Relaxed point defects in TiPbO3 (R3m)

Each is one defect in a periodic cell, named by the atoms that it adds and removes. Nearby atoms may have rearranged, and its site needn't be the most stable one. Unless it was free, the lattice is the bulk crystal's, which may come from another functional.

Al in place of one Ti atom (AlO36Pb12Ti11, charge +1), loosely relaxed in r2SCAN:
60
Lattice="-5.5887 6.4532 -4.6377 2.7943 8.0665 4.6377 5.5887 6.4532 -4.6377" pbc="T T T"
Al 0.061 13.086 -8.932
O 0.033 11.418 -7.858
Ti -0.038 9.777 -6.984
Pb -0.03 12.864 -5.81
O 0.007 8.075 -5.556
O -1.371 10.522 -5.566
O 1.372 10.46 -5.588
O 2.721 12.941 -5.572
O 1.416 15.377 -5.552
Ti 2.75 11.272 -4.653
Pb -0.043 9.575 -3.602
Pb 5.566 9.669 -3.572
Pb 2.677 14.557 -3.615
O 4.185 7.246 -3.365
O 0.031 4.886 -3.277
O -1.403 7.257 -3.258
O 1.369 7.273 -3.265
O -2.791 9.711 -3.267
O 2.773 9.707 -3.273
O 1.367 12.093 -3.285
O 4.119 12.093 -3.316
O 0.022 14.564 -3.28
O -4.254 7.341 -3.228
O -1.447 12.16 -3.235
O 1.379 16.98 -3.24
O 4.205 16.952 -3.238
Ti 2.795 8.014 -2.358
Ti 5.42 12.812 -2.372
Ti -2.798 8.04 -2.311
Ti 0.005 12.867 -2.337
Ti -0.042 3.09 -2.198
Pb -0.031 6.363 -1.308
Pb 0.017 16.114 -1.275
Pb 5.396 16.103 -1.258
Pb 2.646 11.102 -1.224
Pb -2.86 11.192 -1.232
O -1.399 4.093 -0.984
O 1.407 4.107 -0.979
O 2.829 6.505 -0.959
O 1.406 8.926 -0.967
O 4.218 8.961 -1.032
O 0.039 1.725 -0.864
O -1.41 8.826 -0.92
O 0.006 11.322 -0.92
O 5.683 11.429 -0.932
O 1.295 13.744 -0.933
O -1.474 13.806 -0.922
O 4.276 13.756 -0.944
Ti 2.78 4.838 0.031
Ti -0.034 9.63 0.016
Ti 5.549 9.681 0.007
Ti 2.754 14.456 -0.001
Pb 2.698 7.978 1.062
Pb 0.036 12.752 1.104
Pb 5.375 12.798 1.153
O 1.382 5.676 1.383
O 1.383 10.525 1.368
O 4.226 10.545 1.371
O 0.09 8.089 1.455
O 2.613 7.204 3.486

Al in place of one Ti atom (AlO36Pb12Ti11, charge +3), loosely relaxed in r2SCAN:
60
Lattice="-5.5887 6.4532 -4.6377 2.7943 8.0665 4.6377 5.5887 6.4532 -4.6377" pbc="T T T"
Al 0.082 13.1 -8.967
O -0.001 11.398 -8.012
Ti -0.031 9.833 -7.022
Pb -0.091 12.915 -5.759
O 1.39 10.464 -5.644
O -1.337 10.561 -5.595
O 2.739 12.943 -5.595
O -0.024 8.065 -5.54
O 1.468 15.405 -5.545
Ti 2.727 11.296 -4.656
Ti -2.802 11.152 -4.583
Pb 0.007 9.557 -3.608
Pb 5.507 9.671 -3.556
Pb 2.674 14.615 -3.585
O 4.182 7.223 -3.381
O 0.001 4.879 -3.272
O -1.423 7.239 -3.263
O -2.73 9.741 -3.272
O 1.32 12.081 -3.335
O 4.08 12.109 -3.286
O -1.516 12.365 -3.293
O 0.095 14.585 -3.286
O 4.198 16.891 -3.272
O -4.233 7.339 -3.242
O 1.352 7.288 -3.243
O 2.747 9.701 -3.236
O 1.389 16.998 -3.238
Ti 2.807 8.016 -2.38
Ti -2.816 8.014 -2.274
Ti 5.349 12.78 -2.276
Ti 0.039 12.895 -2.349
Ti -0.035 3.062 -2.199
Pb -0.073 6.334 -1.307
Pb 0.042 16.105 -1.271
Pb -2.904 11.202 -1.24
Pb 5.449 16.146 -1.237
Pb 2.664 11.079 -1.117
O 1.443 4.075 -1.01
O 4.26 8.881 -1.02
O 0.015 11.287 -0.98
O -1.491 13.859 -0.988
O -1.391 4.106 -0.945
O 2.81 6.528 -0.919
O -1.343 8.817 -0.917
O 5.675 11.417 -0.93
O 1.288 13.728 -0.94
O 4.279 13.762 -0.947
O 0.011 1.753 -0.826
O 1.546 8.867 -0.748
Ti 5.533 9.638 0.048
Ti 2.743 14.483 0.007
Ti -0.095 9.727 0.058
Pb 2.411 7.664 0.935
Pb 0.142 12.811 1.173
Pb 5.352 12.786 1.196
O 4.185 10.482 1.336
O 1.383 5.686 1.363
O 1.354 10.556 1.397
O 0.266 8.068 1.55
O 2.693 7.345 3.224

Al in place of one Ti atom (AlO36Pb12Ti11, charge +2, atomic moments summing to 0.9 μB), loosely relaxed in r2SCAN:
60
Lattice="-5.5887 6.4532 -4.6377 2.7943 8.0665 4.6377 5.5887 6.4532 -4.6377" pbc="T T T"
Al 0.05 13.091 -8.891
O 0.027 11.44 -7.863
Ti -0.024 9.801 -6.992
Pb -0.051 12.874 -5.783
O 0.008 8.073 -5.558
O -1.384 10.524 -5.563
O 1.364 10.473 -5.593
O 2.725 12.952 -5.575
O 1.432 15.417 -5.547
Ti 2.746 11.272 -4.652
Pb -0.047 9.583 -3.589
Pb 5.546 9.677 -3.57
Pb 2.676 14.582 -3.592
O 4.17 7.242 -3.354
O 0.026 4.884 -3.254
O -1.408 7.264 -3.26
O 1.357 7.278 -3.253
O 2.769 9.707 -3.274
O 1.383 12.083 -3.29
O 4.123 12.082 -3.316
O 0.036 14.565 -3.281
O -4.26 7.359 -3.219
O -2.79 9.743 -3.222
O -1.445 12.165 -3.226
O 1.39 16.985 -3.232
O 4.206 16.966 -3.246
Ti 2.784 8.025 -2.362
Ti 5.398 12.83 -2.36
Ti -2.802 8.01 -2.288
Ti 0.027 12.866 -2.349
Ti -0.046 3.068 -2.189
Pb -0.033 6.355 -1.31
Pb -2.91 11.128 -1.328
Pb 0.053 16.15 -1.285
Pb 2.648 11.114 -1.219
Pb 5.4 16.113 -1.245
O -2.806 13.581 -1.139
O -1.403 4.079 -0.98
O 1.406 8.945 -0.959
O 4.213 8.96 -1.015
O 0.007 1.661 -0.876
O 1.389 4.082 -0.94
O 2.806 6.511 -0.936
O -1.428 8.862 -0.924
O -0.032 11.34 -0.922
O 5.7 11.435 -0.92
O 1.316 13.735 -0.937
O -1.391 13.807 -0.902
O 4.286 13.757 -0.934
Ti 2.784 4.842 0.03
Ti -0.053 9.65 0.02
Ti 5.532 9.697 0.02
Ti 2.753 14.462 0.001
Pb 2.656 7.988 1.017
Pb 0.094 12.76 1.132
Pb 5.365 12.811 1.161
O 1.401 5.695 1.436
O 0.074 8.094 1.447
O 1.384 10.529 1.36
O 4.234 10.544 1.386
